Relaxed surfaces of CoKO2 (I-42d)

Miller indices refer to the conventional cell with roughly a = 5.7 Å, c = 7.4 Å. A slab's termination, or an adsorbate's site, needn't be the most stable one. Unless it was free, the lattice is the bulk crystal's, which may come from another functional.

A (101) slab (12 Co, 12 K and 24 O atoms), relaxed in r2SCAN with the first 18 atoms held:
48
Lattice="5.7735 0 0 0 9.0773 0 0 0 28.9255" pbc="T T F"
O 3.613 2.842 12.235
O 0.726 7.38 12.235
K 0 1.248 12.792
K 2.887 5.787 12.792
Co 2.887 2.599 13.906
O 1.443 3.737 13.902
Co 0 7.138 13.906
O 4.33 8.276 13.902
O 2.16 1.006 14.463
O 5.047 5.544 14.463
O 4.33 2.813 15.023
Co 0 3.951 15.02
O 1.443 7.352 15.023
Co 2.887 8.489 15.02
K 0 0.763 16.133
K 2.887 5.302 16.133
O 0.726 3.708 16.69
O 3.613 8.247 16.69
O 0.681 1.841 7.779
K 3.008 0.69 8.202
K 0.25 4.467 8.217
Co 0.094 1.568 9.362
O 4.413 2.815 9.502
O 1.908 7.61 9.582
Co 3.042 6.276 9.713
O 4.789 6.344 9.881
O 2.287 4.746 10.111
O 5.086 0.116 10.185
Co 2.953 3.023 10.503
Co 0.228 7.676 10.485
O 1.448 2.024 10.579
K 0.024 4.358 11.604
K 2.905 0.045 11.742
K 0.018 6.506 17.184
K 2.91 2.192 17.321
O 4.335 4.527 18.347
Co 0.065 3.527 18.422
Co 3.114 7.951 18.44
O 2.199 6.434 18.74
O 5.173 1.804 18.814
O 1.901 0.206 19.043
Co 0.154 0.274 19.212
O 4.793 8.018 19.344
O 1.525 3.735 19.423
Co 2.979 4.982 19.564
K 3.136 2.082 20.708
K 0.12 5.859 20.723
O 3.568 4.707 21.146

A (213) slab (14 Co, 14 K and 28 O atoms), relaxed in r2SCAN with the first 22 atoms held:
56
Lattice="5.3789 0 0 -2.2804 12.5327 0 0 0 27.2496" pbc="T T F"
O -0.868 6.529 11.463
O -0.098 9.668 11.457
O 2.591 8.664 11.675
Co 1.636 10.234 11.677
O 1.822 3.544 12.111
Co -1.053 8.24 12.109
K 1.636 6.245 12.542
K 4.326 4.25 12.975
O -0.098 1.689 13.189
O 2.231 11.083 13.195
O 2.591 0.685 13.407
Co 1.636 2.255 13.408
Co 4.326 0.26 13.841
O -0.459 8.097 13.843
K -0.644 10.798 14.274
K 2.046 8.803 14.707
O 2.231 3.103 14.926
O 3 6.242 14.921
O 0.311 5.238 15.139
Co -0.644 6.809 15.14
O 4.92 0.118 15.574
Co 2.046 4.814 15.573
K 3.733 3.284 7.816
K -1.032 9.582 7.946
O 1.71 10.069 7.963
O 4.615 0.802 8.263
O -0.297 12.093 8.404
Co 0.967 0.952 8.491
O -0.981 6.786 8.597
Co 1.545 11.633 8.652
O 1.684 2.389 9.241
K 1.481 7.76 9.306
O 2.323 5.276 9.914
Co 4.069 5.734 9.922
O -0.452 4.118 10.042
Co 1.315 3.819 10.361
O 1.767 11.609 10.498
K 3.829 1.688 10.857
K -1.052 12.039 11.24
K 4.784 2.807 15.772
K 2.048 0.715 16.348
O -0.007 7.615 16.634
O 3.492 9.826 16.691
O 0.725 10.811 16.75
Co 2.45 11.289 16.874
O 2.575 4.781 17.419
Co -0.262 9.323 17.388
K 2.391 7.699 17.959
K -0.228 5.377 18.057
Co 2.247 3.236 18.237
O 0.462 2.777 18.293
O 3.051 12.272 18.401
Co 4.81 1.398 18.638
O 3.081 1.716 18.794
O 0.265 9.056 19.001
K 0.147 11.634 19.468
